Relaxed structures: Pmc21 AlGaN2(100) [wurtzite (11-20)] on F-43m ZnS(110)

3 cells of AlGaN2(100) on 4 of ZnS(110), with [010] along [001]; the film is strained by −0.5% and −1.2% in the plane and +0.7% along its normal. The learned potential PET-MAD placed the film on the substrate, for up to three pairs of terminations. DFT then relaxed up to 6 Å on each side of the interface, with the rest of the substrate held and the rest of the film rigid, and the same atoms of each slab alone.

The strained slab of Pmc21 AlGaN2(100) [wurtzite (11-20)] alone (36 Al, 36 Ga and 72 N atoms), relaxed in r2SCAN+rVV10:
144
Lattice="0 5.3705 0 -15.19 0 0 0 0 30.72" pbc="T T F"
N -12.977 3.033 6.665
N -7.913 3.032 6.665
N -2.85 3.033 6.665
N -10.445 4.798 6.665
N -5.382 4.798 6.665
N -0.318 4.798 6.665
Al -14.737 3.193 6.88
Al -9.674 3.193 6.88
Al -4.611 3.193 6.88
Al -12.206 4.638 6.88
Al -7.142 4.638 6.88
Al -2.079 4.638 6.88
Ga -14.845 0.337 8.213
Ga -9.781 0.337 8.213
Ga -4.718 0.337 8.213
Ga -12.313 2.123 8.212
Ga -7.25 2.123 8.212
Ga -2.186 2.123 8.213
N -12.893 0.289 8.267
N -7.83 0.289 8.267
N -2.767 0.289 8.267
N -10.361 2.171 8.267
N -5.298 2.171 8.267
N -0.235 2.171 8.267
N -12.951 3.041 9.838
N -7.888 3.041 9.838
N -2.825 3.041 9.838
N -10.42 4.789 9.838
N -5.356 4.789 9.838
N -0.293 4.789 9.838
Al -14.838 3.026 9.86
Al -9.774 3.026 9.86
Al -4.711 3.026 9.86
Al -12.306 4.804 9.86
Al -7.243 4.804 9.86
Al -2.179 4.804 9.86
Ga -14.835 0.321 11.42
N -12.885 0.292 11.427
Ga -9.772 0.321 11.42
N -7.822 0.292 11.427
Ga -4.709 0.321 11.42
N -2.758 0.292 11.427
Ga -12.304 2.138 11.42
Ga -7.241 2.138 11.42
Ga -2.178 2.138 11.42
N -10.354 2.167 11.427
N -5.29 2.167 11.427
N -0.227 2.167 11.427
Al -14.839 3.02 13.003
Al -9.776 3.02 13.003
Al -4.713 3.02 13.003
N -12.951 3.052 13.002
N -7.888 3.052 13.002
N -2.825 3.052 13.002
Al -12.307 4.81 13.003
N -10.419 4.777 13.002
Al -7.243 4.81 13.003
N -5.355 4.777 13.002
Al -2.18 4.81 13.003
N -0.292 4.777 13.002
Ga -14.844 0.323 14.584
N -12.891 0.287 14.584
Ga -9.781 0.323 14.584
N -7.827 0.287 14.584
Ga -4.718 0.323 14.584
N -2.764 0.287 14.584
Ga -12.312 2.136 14.584
Ga -7.249 2.136 14.584
Ga -2.185 2.136 14.584
N -10.359 2.172 14.584
N -5.296 2.172 14.584
N -0.233 2.172 14.584
Al -14.839 3.02 16.166
Al -9.776 3.02 16.166
Al -4.713 3.02 16.166
N -12.951 3.052 16.165
N -7.888 3.052 16.165
N -2.825 3.052 16.165
Al -12.307 4.81 16.166
N -10.419 4.777 16.165
Al -7.243 4.81 16.166
N -5.355 4.777 16.165
Al -2.18 4.81 16.166
N -0.292 4.777 16.165
Ga -14.844 0.323 17.747
N -12.891 0.287 17.747
Ga -9.781 0.323 17.747
N -7.827 0.287 17.747
Ga -4.718 0.323 17.747
N -2.764 0.287 17.747
Ga -12.312 2.136 17.747
Ga -7.249 2.136 17.747
Ga -2.185 2.136 17.747
N -10.359 2.172 17.748
N -5.296 2.172 17.748
N -0.233 2.172 17.748
Al -14.843 3.022 19.324
N -12.959 3.049 19.324
Al -9.779 3.022 19.324
N -7.896 3.049 19.324
Al -4.716 3.022 19.324
N -2.833 3.049 19.324
Al -12.312 4.807 19.324
N -10.429 4.78 19.323
Al -7.248 4.807 19.324
N -5.366 4.78 19.323
Al -2.185 4.807 19.324
N -0.302 4.78 19.323
Ga -14.842 0.33 20.882
N -12.887 0.279 20.909
Ga -9.778 0.33 20.882
N -7.824 0.279 20.909
Ga -4.715 0.33 20.882
N -2.761 0.279 20.909
Ga -12.311 2.129 20.884
Ga -7.248 2.129 20.884
Ga -2.184 2.129 20.884
N -10.357 2.18 20.909
N -5.294 2.18 20.909
N -0.23 2.18 20.909
Al -14.847 3.042 22.514
N -12.968 3.045 22.49
Al -9.784 3.042 22.514
N -7.905 3.045 22.49
Al -4.721 3.042 22.514
N -2.842 3.045 22.49
Al -12.315 4.789 22.515
N -10.436 4.785 22.487
Al -7.251 4.789 22.515
N -5.373 4.785 22.487
Al -2.188 4.789 22.515
N -0.31 4.785 22.487
Ga -14.724 0.491 23.859
Ga -9.661 0.491 23.859
Ga -4.598 0.491 23.859
Ga -12.193 1.967 23.865
Ga -7.129 1.967 23.865
Ga -2.066 1.967 23.865
N -12.918 0.278 24.044
N -7.855 0.278 24.044
N -2.791 0.278 24.044
N -10.386 2.182 24.044
N -5.323 2.182 24.044
N -0.26 2.182 24.044

The interface (36 Al, 36 Ga, 72 N, 40 S and 40 Zn atoms), relaxed in r2SCAN+rVV10:
224
Lattice="0 5.3705 0 -15.19 0 0 0 0 50.4" pbc="T T F"
S -11.394 4.121 6.98
S -7.597 4.121 6.98
S -3.799 4.121 6.98
S -0.002 4.121 6.98
Zn -13.294 3.067 7.545
Zn -9.497 3.067 7.545
Zn -5.699 3.067 7.545
Zn -1.902 3.067 7.545
Zn -15.188 5.366 8.92
Zn -11.391 5.366 8.92
Zn -7.593 5.366 8.92
Zn -3.796 5.366 8.92
S -13.29 1.343 9.022
S -9.493 1.343 9.022
S -5.695 1.343 9.022
S -1.898 1.343 9.022
Zn -13.29 2.696 10.928
Zn -9.493 2.696 10.928
Zn -5.695 2.696 10.928
Zn -1.898 2.696 10.928
S -11.391 4.047 10.879
S -7.594 4.047 10.879
S -3.796 4.047 10.879
S 0.001 4.047 10.879
Zn -11.393 0 12.799
Zn -7.595 0 12.799
Zn -3.798 0 12.799
Zn 0 0 12.799
S -13.291 1.343 12.799
S -9.494 1.343 12.799
S -5.696 1.343 12.799
S -1.899 1.343 12.799
Zn -13.291 2.685 14.697
Zn -9.494 2.685 14.697
Zn -5.696 2.685 14.697
Zn -1.899 2.685 14.697
S -11.393 4.028 14.697
S -7.595 4.028 14.697
S -3.798 4.028 14.697
S 0 4.028 14.697
Zn -11.393 0 16.596
Zn -7.595 0 16.596
Zn -3.798 0 16.596
Zn 0 0 16.596
S -13.291 1.343 16.596
S -9.494 1.343 16.596
S -5.696 1.343 16.596
S -1.899 1.343 16.596
Zn -13.291 2.685 18.495
Zn -9.494 2.685 18.495
Zn -5.696 2.685 18.495
Zn -1.899 2.685 18.495
S -11.393 4.028 18.495
S -7.595 4.028 18.495
S -3.798 4.028 18.495
S 0 4.028 18.495
Zn -11.383 0.077 20.297
Zn -7.549 0.016 20.394
Zn -0.062 0.017 20.376
S -13.301 1.35 20.355
S -5.668 1.32 20.408
S -1.944 1.311 20.405
S -9.48 1.376 20.379
Zn -3.806 5.243 20.508
Zn -13.256 2.883 22.065
Zn -9.486 2.902 22.104
S -0.025 3.985 22.222
S -7.586 4.083 22.316
S -11.386 4.271 22.303
Zn -5.806 2.534 22.424
S -3.812 3.755 22.366
Zn -1.849 2.476 22.454
Zn -11.381 0.734 23.729
S -13.374 1.692 24.027
S -1.774 0.856 24.144
S -9.448 1.799 24.11
Zn -14.767 5.285 24.053
S -5.846 0.964 24.16
Zn -3.812 5.213 24.177
Zn -8.041 5.366 24.247
N -14.288 4.766 25.973
N -9.05 4.799 25.985
Ga -13.524 3.021 26.063
Ga -8.504 2.965 26.094
N -4.07 4.737 26.119
N -11.664 3.044 26.174
N -1.56 3.05 26.173
N -6.67 3.076 26.164
Ga -5.957 4.776 26.159
Ga -1.002 4.795 26.183
Ga -3.369 3.028 26.29
Ga -10.908 4.679 26.254
Al -13.624 0.284 27.522
Al -8.511 0.299 27.601
Al -3.486 0.299 27.64
N -11.734 0.359 27.6
N -14.246 2.043 27.574
N -9.207 2.03 27.622
Al -11.079 2.106 27.626
Al -6.042 2.147 27.61
Al -0.93 2.137 27.623
N -6.655 0.392 27.652
N -1.619 0.408 27.682
N -4.167 2.026 27.661
N -11.651 2.939 29.23
Ga -13.597 2.961 29.177
Ga -8.534 2.966 29.199
N -6.591 2.958 29.238
Ga -3.465 2.968 29.237
N -1.515 2.958 29.239
N -14.172 4.819 29.156
Ga -11.083 4.783 29.212
N -9.128 4.815 29.18
Ga -6.011 4.798 29.216
N -4.058 4.808 29.22
Ga -0.937 4.8 29.217
Al -13.609 0.293 30.761
N -11.725 0.326 30.782
Al -8.547 0.297 30.774
N -6.666 0.332 30.793
Al -3.474 0.297 30.789
N -1.59 0.334 30.795
N -14.247 2.058 30.771
Al -11.074 2.085 30.79
N -9.193 2.057 30.782
Al -6.014 2.088 30.788
N -4.129 2.05 30.794
Al -0.939 2.09 30.791
N -11.65 2.934 32.364
N -6.587 2.934 32.364
N -1.523 2.934 32.364
Ga -13.604 2.97 32.364
Ga -8.54 2.97 32.364
Ga -3.477 2.97 32.364
N -14.182 4.82 32.364
Ga -11.071 4.784 32.364
N -9.118 4.82 32.364
Ga -6.008 4.784 32.364
N -4.055 4.82 32.364
Ga -0.945 4.784 32.364
Al -13.598 0.296 33.945
N -11.71 0.329 33.945
Al -8.535 0.296 33.945
N -6.647 0.329 33.945
Al -3.472 0.296 33.945
N -1.584 0.329 33.945
N -14.241 2.054 33.945
Al -11.066 2.087 33.945
N -9.178 2.054 33.945
Al -6.003 2.087 33.945
N -4.115 2.054 33.945
Al -0.939 2.087 33.945
N -11.65 2.934 35.527
N -6.587 2.934 35.527
N -1.523 2.934 35.527
Ga -13.604 2.97 35.527
Ga -8.54 2.97 35.527
Ga -3.477 2.97 35.527
N -14.182 4.82 35.527
Ga -11.071 4.784 35.527
N -9.118 4.82 35.527
Ga -6.008 4.784 35.527
N -4.055 4.82 35.527
Ga -0.945 4.784 35.527
Al -13.598 0.296 37.108
N -11.71 0.329 37.108
Al -8.535 0.296 37.108
N -6.647 0.329 37.108
Al -3.472 0.296 37.108
N -1.584 0.329 37.108
N -14.241 2.054 37.108
Al -11.066 2.087 37.109
N -9.178 2.054 37.108
Al -6.003 2.087 37.109
N -4.115 2.054 37.108
Al -0.939 2.087 37.109
N -11.646 2.941 38.682
N -6.582 2.941 38.682
N -1.519 2.941 38.682
Ga -13.597 2.97 38.688
Ga -8.534 2.97 38.688
Ga -3.471 2.97 38.688
N -14.178 4.814 38.683
Ga -11.066 4.785 38.687
N -9.114 4.814 38.683
Ga -6.002 4.785 38.687
N -4.051 4.814 38.683
Ga -0.939 4.785 38.687
Al -13.596 0.301 40.245
Al -8.532 0.301 40.245
Al -3.469 0.301 40.245
Al -11.064 2.083 40.245
Al -6.001 2.083 40.245
Al -0.937 2.083 40.245
N -11.709 0.319 40.271
N -6.646 0.319 40.271
N -1.582 0.319 40.271
N -14.241 2.065 40.271
N -9.177 2.065 40.271
N -4.114 2.065 40.271
N -11.654 2.941 41.84
N -6.59 2.941 41.84
N -1.527 2.941 41.84
N -14.187 4.814 41.841
N -9.123 4.814 41.841
N -4.06 4.814 41.841
Ga -13.605 2.984 41.894
Ga -8.541 2.984 41.894
Ga -3.478 2.984 41.894
Ga -11.073 4.772 41.895
Ga -6.009 4.772 41.895
Ga -0.946 4.772 41.895
Al -13.501 0.471 43.215
Al -8.437 0.471 43.215
Al -3.374 0.471 43.215
Al -10.968 1.915 43.216
Al -5.905 1.915 43.216
Al -0.841 1.915 43.216
N -11.742 0.314 43.434
N -6.679 0.314 43.434
N -1.616 0.314 43.434
N -14.273 2.073 43.435
N -9.21 2.073 43.435
N -4.147 2.073 43.435

The strained slab of Pmc21 AlGaN2(100) [wurtzite (11-20)] alone (36 Al, 36 Ga and 72 N atoms), relaxed in r2SCAN+rVV10:
144
Lattice="0 5.3705 0 -15.19 0 0 0 0 30.72" pbc="T T F"
N -11.687 2.934 6.675
N -6.624 2.934 6.675
N -1.56 2.934 6.675
N -14.219 4.82 6.675
N -9.155 4.82 6.675
N -4.092 4.82 6.675
Ga -13.499 3.127 6.841
Ga -8.436 3.127 6.841
Ga -3.372 3.127 6.841
Ga -10.967 4.626 6.841
Ga -5.904 4.626 6.841
Ga -0.841 4.626 6.841
Al -13.618 0.312 8.199
N -11.74 0.326 8.229
Al -8.555 0.312 8.199
N -6.676 0.326 8.229
Al -3.492 0.312 8.199
N -1.613 0.326 8.229
N -14.271 2.057 8.229
Al -11.087 2.07 8.199
N -9.208 2.057 8.229
Al -6.023 2.07 8.199
N -4.145 2.057 8.229
Al -0.96 2.07 8.199
N -11.656 2.928 9.815
N -6.593 2.928 9.815
N -1.529 2.928 9.815
Ga -13.607 2.976 9.827
Ga -8.544 2.976 9.827
Ga -3.481 2.976 9.827
N -14.188 4.826 9.815
Ga -11.076 4.777 9.827
N -9.124 4.826 9.815
Ga -6.012 4.777 9.827
N -4.061 4.826 9.815
Ga -0.949 4.777 9.827
Al -13.613 0.299 11.392
N -11.73 0.324 11.396
Al -8.55 0.299 11.392
N -6.667 0.325 11.396
Al -3.487 0.299 11.392
N -1.603 0.325 11.396
N -14.262 2.058 11.396
Al -11.082 2.083 11.392
N -9.198 2.058 11.396
Al -6.019 2.083 11.392
N -4.135 2.058 11.396
Al -0.955 2.083 11.392
N -11.659 2.934 12.973
N -6.595 2.934 12.973
N -1.532 2.934 12.973
Ga -13.612 2.97 12.973
Ga -8.549 2.97 12.973
Ga -3.485 2.97 12.973
N -14.19 4.819 12.974
Ga -11.079 4.783 12.973
N -9.127 4.819 12.974
Ga -6.016 4.783 12.973
N -4.064 4.819 12.974
Ga -0.953 4.783 12.973
Al -13.607 0.296 14.555
N -11.719 0.328 14.554
Al -8.543 0.296 14.555
N -6.656 0.328 14.554
Al -3.48 0.296 14.555
N -1.592 0.328 14.554
N -14.25 2.054 14.555
Al -11.074 2.087 14.555
N -9.186 2.054 14.555
Al -6.011 2.087 14.555
N -4.123 2.054 14.555
Al -0.948 2.087 14.555
N -11.659 2.934 16.136
N -6.595 2.934 16.136
N -1.532 2.934 16.136
Ga -13.612 2.97 16.136
Ga -8.549 2.97 16.136
Ga -3.485 2.97 16.136
N -14.19 4.819 16.137
Ga -11.079 4.783 16.136
N -9.127 4.819 16.137
Ga -6.016 4.783 16.136
N -4.064 4.819 16.137
Ga -0.953 4.783 16.136
Al -13.607 0.296 17.718
N -11.719 0.328 17.718
Al -8.543 0.296 17.718
N -6.656 0.328 17.718
Al -3.48 0.296 17.718
N -1.592 0.328 17.718
N -14.25 2.054 17.718
Al -11.074 2.087 17.718
N -9.186 2.054 17.718
Al -6.011 2.087 17.718
N -4.123 2.054 17.718
Al -0.948 2.087 17.718
N -11.654 2.94 19.291
N -6.591 2.94 19.291
N -1.527 2.94 19.291
Ga -13.606 2.97 19.297
Ga -8.543 2.97 19.297
Ga -3.479 2.97 19.297
N -14.186 4.813 19.293
Ga -11.074 4.784 19.297
N -9.123 4.813 19.293
Ga -6.011 4.784 19.297
N -4.059 4.813 19.293
Ga -0.947 4.784 19.297
Al -13.604 0.301 20.855
N -11.717 0.318 20.88
Al -8.54 0.301 20.855
N -6.654 0.318 20.88
Al -3.477 0.301 20.855
N -1.591 0.318 20.88
N -14.249 2.064 20.881
Al -11.072 2.082 20.854
N -9.186 2.064 20.881
Al -6.009 2.082 20.854
N -4.122 2.064 20.881
Al -0.946 2.082 20.854
N -11.662 2.941 22.45
N -6.599 2.941 22.45
N -1.535 2.941 22.45
Ga -13.613 2.983 22.504
Ga -8.55 2.983 22.504
Ga -3.486 2.983 22.504
N -14.195 4.813 22.45
Ga -11.081 4.772 22.505
N -9.132 4.813 22.45
Ga -6.018 4.772 22.505
N -4.068 4.813 22.45
Ga -0.954 4.772 22.505
Al -13.509 0.471 23.825
Al -8.446 0.471 23.825
Al -3.382 0.471 23.825
Al -10.976 1.915 23.825
Al -5.913 1.915 23.825
Al -0.85 1.915 23.825
N -11.751 0.313 24.043
N -6.688 0.313 24.043
N -1.624 0.313 24.043
N -14.282 2.073 24.045
N -9.218 2.073 24.045
N -4.155 2.073 24.045
